Relaxed structures from a DFT study of SiMe3(NMe2) adsorbed on bare Cu(100)

They can include metastable forms and reference structures, such as a clean host or a free molecule. Learned potentials proposed many of the starting structures, and made any amorphous part.

A slab (C5Cu64H15NSi), relaxed in r2SCAN+rVV10 with the first 32 atoms held:
86
Lattice="10.07 0 0 0 10.07 0 0 0 26" pbc="T T F"
Cu 1.259 1.259 5
Cu 3.776 1.259 5
Cu 6.294 1.259 5
Cu 8.811 1.259 5
Cu 1.259 3.776 5
Cu 3.776 3.776 5
Cu 6.294 3.776 5
Cu 8.811 3.776 5
Cu 1.259 6.294 5
Cu 3.776 6.294 5
Cu 6.294 6.294 5
Cu 8.811 6.294 5
Cu 1.259 8.811 5
Cu 3.776 8.811 5
Cu 6.294 8.811 5
Cu 8.811 8.811 5
Cu 0 0 6.78
Cu 2.518 0 6.78
Cu 5.035 0 6.78
Cu 7.553 0 6.78
Cu 0 2.518 6.78
Cu 2.518 2.518 6.78
Cu 5.035 2.518 6.78
Cu 7.553 2.518 6.78
Cu 0 5.035 6.78
Cu 2.518 5.035 6.78
Cu 5.035 5.035 6.78
Cu 7.553 5.035 6.78
Cu 0 7.553 6.78
Cu 2.518 7.553 6.78
Cu 5.035 7.553 6.78
Cu 7.553 7.553 6.78
Cu 1.281 1.28 8.608
Cu 3.754 1.28 8.611
Cu 6.29 1.255 8.564
Cu 8.813 1.257 8.562
Cu 1.28 3.754 8.61
Cu 3.755 3.754 8.61
Cu 6.292 3.782 8.563
Cu 8.815 3.78 8.565
Cu 1.254 6.29 8.563
Cu 3.783 6.292 8.561
Cu 6.301 6.301 8.568
Cu 8.805 6.297 8.568
Cu 1.256 8.814 8.564
Cu 3.78 8.816 8.566
Cu 6.297 8.807 8.569
Cu 8.806 8.807 8.569
Cu 7.549 0.003 10.306
Cu 5.071 2.519 10.292
Cu 7.554 2.518 10.295
Cu 10.041 2.519 10.3
Cu 5.045 5.047 10.289
Cu 7.553 5.032 10.308
Cu 10.062 5.04 10.293
Cu 2.521 5.07 10.288
Cu 0.001 7.55 10.301
Cu 2.52 7.549 10.29
Cu 5.032 7.554 10.307
Cu 7.552 7.553 10.316
Cu 2.521 10.041 10.302
Cu 5.04 10.065 10.297
Cu 10.059 10.066 10.283
Cu 2.497 2.493 10.566
H 9.658 2.074 12.546
H 4.73 3.216 12.49
H 2.986 4.809 12.506
H 1.56 9.614 12.461
N 2.694 2.735 12.81
H 1.307 4.34 12.838
H 4.434 1.522 12.926
C 4.125 2.55 13.123
C 2.346 4.14 13.101
H 3.107 9.698 13.313
C 2.041 9.923 13.399
C 9.962 2.055 13.602
Si 1.689 1.629 13.822
H 9.699 3.02 14.041
H 9.349 1.288 14.086
H 4.349 2.804 14.168
H 2.511 4.393 14.158
H 1.633 9.282 14.187
C 2.144 1.886 15.623
H 3.149 1.526 15.855
H 2.075 2.928 15.943
H 1.446 1.314 16.24

A slab (C5Cu64H15NSi), relaxed in r2SCAN+rVV10 with the first 32 atoms held:
86
Lattice="10.07 0 0 0 10.07 0 0 0 26" pbc="T T F"
Cu 1.259 1.259 5
Cu 3.776 1.259 5
Cu 6.294 1.259 5
Cu 8.811 1.259 5
Cu 1.259 3.776 5
Cu 3.776 3.776 5
Cu 6.294 3.776 5
Cu 8.811 3.776 5
Cu 1.259 6.294 5
Cu 3.776 6.294 5
Cu 6.294 6.294 5
Cu 8.811 6.294 5
Cu 1.259 8.811 5
Cu 3.776 8.811 5
Cu 6.294 8.811 5
Cu 8.811 8.811 5
Cu 0 0 6.78
Cu 2.518 0 6.78
Cu 5.035 0 6.78
Cu 7.553 0 6.78
Cu 0 2.518 6.78
Cu 2.518 2.518 6.78
Cu 5.035 2.518 6.78
Cu 7.553 2.518 6.78
Cu 0 5.035 6.78
Cu 2.518 5.035 6.78
Cu 5.035 5.035 6.78
Cu 7.553 5.035 6.78
Cu 0 7.553 6.78
Cu 2.518 7.553 6.78
Cu 5.035 7.553 6.78
Cu 7.553 7.553 6.78
Cu 1.254 1.252 8.568
Cu 3.771 1.262 8.563
Cu 6.297 1.26 8.564
Cu 8.818 1.256 8.569
Cu 1.261 3.773 8.562
Cu 3.801 3.799 8.611
Cu 6.275 3.797 8.608
Cu 8.81 3.771 8.564
Cu 1.263 6.301 8.563
Cu 3.798 6.272 8.609
Cu 6.271 6.272 8.609
Cu 8.81 6.295 8.565
Cu 1.254 8.817 8.569
Cu 3.772 8.81 8.564
Cu 6.297 8.807 8.565
Cu 8.815 8.816 8.571
Cu 0 0 10.316
Cu 2.521 0.002 10.309
Cu 7.55 0.003 10.304
Cu 0.001 2.52 10.306
Cu 2.507 2.512 10.29
Cu 5.039 2.481 10.289
Cu 7.558 2.509 10.295
Cu 0.004 5.037 10.295
Cu 2.485 5.034 10.289
Cu 7.587 5.031 10.298
Cu 0.002 7.549 10.306
Cu 2.512 7.565 10.294
Cu 5.024 7.584 10.297
Cu 7.559 7.552 10.288
Cu 5.033 10.067 10.297
Cu 5.069 5.054 10.568
H 3.902 3.004 12.538
H 2.747 5.059 12.52
H 7.946 4.386 12.561
H 7.181 7.494 12.554
H 5.655 2.92 12.798
N 4.838 4.879 12.808
H 3.56 6.57 12.951
H 5.53 7.912 13.01
C 4.74 3.434 13.101
C 3.54 5.496 13.146
C 6.432 7.394 13.35
C 7.697 4.59 13.611
Si 6.153 5.61 13.806
H 8.545 5.135 14.035
H 7.626 3.628 14.125
H 4.556 3.242 14.168
H 3.266 5.316 14.194
H 6.816 7.937 14.22
C 5.63 5.562 15.606
H 4.822 6.264 15.823
H 5.32 4.572 15.943
H 6.486 5.857 16.218

A slab (C5Cu64H15NSi), relaxed in r2SCAN+rVV10 with the first 32 atoms held:
86
Lattice="10.07 0 0 0 10.07 0 0 0 26" pbc="T T F"
Cu 1.259 1.259 5
Cu 3.776 1.259 5
Cu 6.294 1.259 5
Cu 8.811 1.259 5
Cu 1.259 3.776 5
Cu 3.776 3.776 5
Cu 6.294 3.776 5
Cu 8.811 3.776 5
Cu 1.259 6.294 5
Cu 3.776 6.294 5
Cu 6.294 6.294 5
Cu 8.811 6.294 5
Cu 1.259 8.811 5
Cu 3.776 8.811 5
Cu 6.294 8.811 5
Cu 8.811 8.811 5
Cu 0 0 6.78
Cu 2.518 0 6.78
Cu 5.035 0 6.78
Cu 7.553 0 6.78
Cu 0 2.518 6.78
Cu 2.518 2.518 6.78
Cu 5.035 2.518 6.78
Cu 7.553 2.518 6.78
Cu 0 5.035 6.78
Cu 2.518 5.035 6.78
Cu 5.035 5.035 6.78
Cu 7.553 5.035 6.78
Cu 0 7.553 6.78
Cu 2.518 7.553 6.78
Cu 5.035 7.553 6.78
Cu 7.553 7.553 6.78
Cu 3.799 1.238 8.61
Cu 6.273 1.237 8.61
Cu 1.26 1.265 8.56
Cu 8.806 1.263 8.566
Cu 1.253 3.784 8.568
Cu 3.772 3.774 8.564
Cu 6.298 3.775 8.564
Cu 8.816 3.78 8.569
Cu 1.255 6.287 8.567
Cu 3.774 6.297 8.565
Cu 6.297 6.296 8.562
Cu 8.816 6.288 8.569
Cu 1.263 8.804 8.562
Cu 3.799 8.833 8.61
Cu 6.272 8.834 8.608
Cu 8.808 8.809 8.564
Cu 0.003 0.001 10.288
Cu 2.48 0.004 10.286
Cu 7.579 0.003 10.302
Cu 2.506 2.525 10.288
Cu 7.556 2.525 10.297
Cu 10.069 2.515 10.306
Cu 5.037 2.554 10.291
Cu 0.001 5.035 10.316
Cu 2.521 5.034 10.308
Cu 5.035 5.038 10.297
Cu 7.55 5.033 10.306
Cu 2.514 7.541 10.291
Cu 5.035 7.524 10.299
Cu 7.558 7.544 10.285
Cu 0.003 7.554 10.302
Cu 5.057 10.056 10.568
H 2.694 0.173 12.521
H 4.043 2.109 12.497
H 8.108 9.491 12.457
H 5.833 7.236 12.557
N 4.791 0.155 12.813
H 3.381 8.639 12.834
H 5.76 2.041 12.931
C 4.782 1.598 13.13
C 3.446 9.692 13.107
H 7.827 0.965 13.275
C 7.738 9.952 13.384
C 5.831 7.541 13.612
Si 6.024 9.379 13.821
H 6.676 7.032 14.085
H 4.914 7.16 14.067
H 4.506 1.784 14.176
H 8.426 9.642 14.178
H 3.179 9.814 14.167
C 5.726 9.812 15.621
H 5.964 0.784 15.843
H 4.702 9.62 15.948
H 6.382 9.193 16.239

A slab (C5Cu64H15NSi), relaxed in r2SCAN+rVV10 with the first 32 atoms held:
86
Lattice="10.07 0 0 0 10.07 0 0 0 26" pbc="T T F"
Cu 1.259 1.259 5
Cu 3.776 1.259 5
Cu 6.294 1.259 5
Cu 8.811 1.259 5
Cu 1.259 3.776 5
Cu 3.776 3.776 5
Cu 6.294 3.776 5
Cu 8.811 3.776 5
Cu 1.259 6.294 5
Cu 3.776 6.294 5
Cu 6.294 6.294 5
Cu 8.811 6.294 5
Cu 1.259 8.811 5
Cu 3.776 8.811 5
Cu 6.294 8.811 5
Cu 8.811 8.811 5
Cu 0 0 6.78
Cu 2.518 0 6.78
Cu 5.035 0 6.78
Cu 7.553 0 6.78
Cu 0 2.518 6.78
Cu 2.518 2.518 6.78
Cu 5.035 2.518 6.78
Cu 7.553 2.518 6.78
Cu 0 5.035 6.78
Cu 2.518 5.035 6.78
Cu 5.035 5.035 6.78
Cu 7.553 5.035 6.78
Cu 0 7.553 6.78
Cu 2.518 7.553 6.78
Cu 5.035 7.553 6.78
Cu 7.553 7.553 6.78
Cu 1.26 1.254 8.563
Cu 3.798 1.282 8.61
Cu 6.272 1.281 8.61
Cu 8.807 1.255 8.565
Cu 1.262 3.781 8.564
Cu 3.798 3.755 8.611
Cu 6.272 3.756 8.608
Cu 8.81 3.779 8.562
Cu 1.256 6.298 8.569
Cu 3.773 6.29 8.565
Cu 6.297 6.291 8.563
Cu 8.818 6.299 8.569
Cu 1.252 8.805 8.568
Cu 3.77 8.814 8.561
Cu 6.299 8.816 8.563
Cu 8.818 8.808 8.568
Cu 0 0.003 10.307
Cu 2.481 2.516 10.291
Cu 7.581 2.517 10.3
Cu 10.068 2.517 10.295
Cu 0.004 5.033 10.305
Cu 2.513 5.041 10.297
Cu 7.563 5.04 10.283
Cu 5.033 5.065 10.301
Cu 0.001 7.553 10.316
Cu 2.521 7.551 10.307
Cu 5.034 7.556 10.29
Cu 7.552 7.556 10.302
Cu 5.032 10.036 10.288
Cu 2.507 10.059 10.289
Cu 7.561 10.066 10.293
Cu 5.054 2.543 10.566
H 4.543 0.235 12.506
H 2.809 1.837 12.489
H 7.958 2.968 12.55
H 5.972 5.49 12.461
H 6.225 0.692 12.843
N 4.848 2.307 12.813
H 3.115 3.529 12.924
C 5.186 0.899 13.104
C 3.417 2.499 13.123
H 4.443 5.42 13.346
C 5.508 5.186 13.408
C 7.652 2.977 13.604
Si 5.856 3.407 13.826
H 7.909 2.007 14.034
H 8.266 3.736 14.098
H 5.017 0.646 14.16
H 3.189 2.248 14.168
H 5.94 5.822 14.188
C 5.401 3.148 15.627
H 5.473 2.107 15.945
H 4.397 3.506 15.86
H 6.099 3.721 16.244

A slab (C5Cu64H15NSi), relaxed in rev-vdW-DF2 with the first 32 atoms held:
86
Lattice="10.204 0 0 0 10.204 0 0 0 26.3458" pbc="T T F"
Cu 1.276 1.276 5.066
Cu 3.826 1.276 5.066
Cu 6.378 1.276 5.066
Cu 8.928 1.276 5.066
Cu 1.276 3.826 5.066
Cu 3.826 3.826 5.066
Cu 6.378 3.826 5.066
Cu 8.928 3.826 5.066
Cu 1.276 6.378 5.066
Cu 3.826 6.378 5.066
Cu 6.378 6.378 5.066
Cu 8.928 6.378 5.066
Cu 1.276 8.928 5.066
Cu 3.826 8.928 5.066
Cu 6.378 8.928 5.066
Cu 8.928 8.928 5.066
Cu 0 0 6.87
Cu 2.551 0 6.87
Cu 5.102 0 6.87
Cu 7.653 0 6.87
Cu 0 2.551 6.87
Cu 2.551 2.551 6.87
Cu 5.102 2.551 6.87
Cu 7.653 2.551 6.87
Cu 0 5.102 6.87
Cu 2.551 5.102 6.87
Cu 5.102 5.102 6.87
Cu 7.653 5.102 6.87
Cu 0 7.653 6.87
Cu 2.551 7.653 6.87
Cu 5.102 7.653 6.87
Cu 7.653 7.653 6.87
Cu 1.297 1.298 8.716
Cu 3.803 1.298 8.719
Cu 6.374 1.269 8.672
Cu 8.93 1.273 8.672
Cu 1.297 3.805 8.718
Cu 3.803 3.804 8.718
Cu 6.376 3.833 8.67
Cu 8.932 3.832 8.674
Cu 1.27 6.376 8.672
Cu 3.833 6.378 8.671
Cu 6.384 6.384 8.679
Cu 8.924 6.381 8.68
Cu 1.273 8.931 8.672
Cu 3.831 8.932 8.675
Cu 6.381 8.924 8.679
Cu 8.924 8.923 8.679
Cu 7.651 0.002 10.439
Cu 5.133 2.555 10.414
Cu 7.65 2.552 10.425
Cu 10.176 2.553 10.426
Cu 2.552 5.136 10.413
Cu 5.111 5.109 10.424
Cu 7.654 5.099 10.442
Cu 10.201 5.107 10.431
Cu 0.002 7.651 10.439
Cu 2.552 7.655 10.428
Cu 5.099 7.654 10.443
Cu 2.553 10.179 10.429
Cu 5.105 10.199 10.43
Cu 10.199 10.199 10.417
Cu 7.653 7.653 10.45
Cu 2.522 2.534 10.713
H 9.72 2 12.663
H 4.84 2.93 12.697
H 3.317 4.758 12.686
H 1.78 9.886 12.697
N 2.75 2.74 13.037
H 4.299 1.277 13.095
H 1.597 4.532 13.107
C 4.145 2.34 13.326
C 2.617 4.186 13.325
C 10.036 2.294 13.681
H 9.867 3.376 13.786
C 1.864 10.16 13.765
Si 1.591 1.782 14.054
H 2.844 9.814 14.127
H 1.087 9.591 14.301
H 9.359 1.78 14.383
H 4.42 2.531 14.382
H 2.865 4.422 14.378
C 1.93 2.152 15.871
H 1.728 3.2 16.135
H 2.962 1.916 16.17
H 1.263 1.527 16.485

A slab (C5Cu64H15NSi), relaxed in vdW-DF2 with the first 32 atoms held:
86
Lattice="10.6168 0 0 0 10.6168 0 0 0 27.4118" pbc="T T F"
Cu 1.327 1.327 5.271
Cu 3.981 1.327 5.271
Cu 6.636 1.327 5.271
Cu 9.289 1.327 5.271
Cu 1.327 3.981 5.271
Cu 3.981 3.981 5.271
Cu 6.636 3.981 5.271
Cu 9.289 3.981 5.271
Cu 1.327 6.636 5.271
Cu 3.981 6.636 5.271
Cu 6.636 6.636 5.271
Cu 9.289 6.636 5.271
Cu 1.327 9.289 5.271
Cu 3.981 9.289 5.271
Cu 6.636 9.289 5.271
Cu 9.289 9.289 5.271
Cu 0 0 7.148
Cu 2.655 0 7.148
Cu 5.308 0 7.148
Cu 7.963 0 7.148
Cu 0 2.655 7.148
Cu 2.655 2.655 7.148
Cu 5.308 2.655 7.148
Cu 7.963 2.655 7.148
Cu 0 5.308 7.148
Cu 2.655 5.308 7.148
Cu 5.308 5.308 7.148
Cu 7.963 5.308 7.148
Cu 0 7.963 7.148
Cu 2.655 7.963 7.148
Cu 5.308 7.963 7.148
Cu 7.963 7.963 7.148
Cu 1.338 1.338 9.047
Cu 3.971 1.339 9.05
Cu 6.637 1.323 9.025
Cu 9.29 1.325 9.026
Cu 6.638 3.986 9.024
Cu 9.292 3.985 9.028
Cu 1.323 6.635 9.026
Cu 3.986 6.637 9.024
Cu 6.641 6.64 9.03
Cu 9.288 6.637 9.031
Cu 1.326 9.289 9.026
Cu 3.985 9.292 9.028
Cu 6.637 9.287 9.031
Cu 9.286 9.285 9.03
Cu 1.339 3.971 9.051
Cu 3.97 3.97 9.051
Cu 5.312 0 10.849
Cu 5.331 2.656 10.833
Cu 7.964 2.655 10.848
Cu 10.604 2.655 10.841
Cu 2.657 5.331 10.834
Cu 5.315 5.315 10.841
Cu 10.616 5.31 10.849
Cu 2.655 7.963 10.846
Cu 2.655 10.603 10.84
Cu 10.612 10.61 10.835
Cu 7.961 0.001 10.855
Cu 7.964 5.307 10.856
Cu 0.001 7.961 10.855
Cu 5.308 7.964 10.856
Cu 7.963 7.963 10.859
Cu 2.649 2.647 10.96
H 10.538 2.062 13.372
H 2.385 10.471 13.375
H 4.911 3.364 13.461
H 3.099 4.967 13.452
H 4.651 1.707 14.018
N 2.909 2.93 14.021
H 1.487 4.513 14.014
C 4.372 2.748 14.19
C 2.553 4.361 14.185
C 2.402 0.013 14.459
C 0.073 2.077 14.457
H 10.32 3.035 14.832
H 3.406 10.385 14.816
H 10.059 1.29 14.884
Si 1.88 1.771 14.912
H 1.709 9.908 14.904
H 4.719 3.045 15.193
H 2.809 4.746 15.186
C 2.087 2.008 16.786
H 3.12 1.841 17.104
H 1.8 3.016 17.1
H 1.457 1.302 17.336
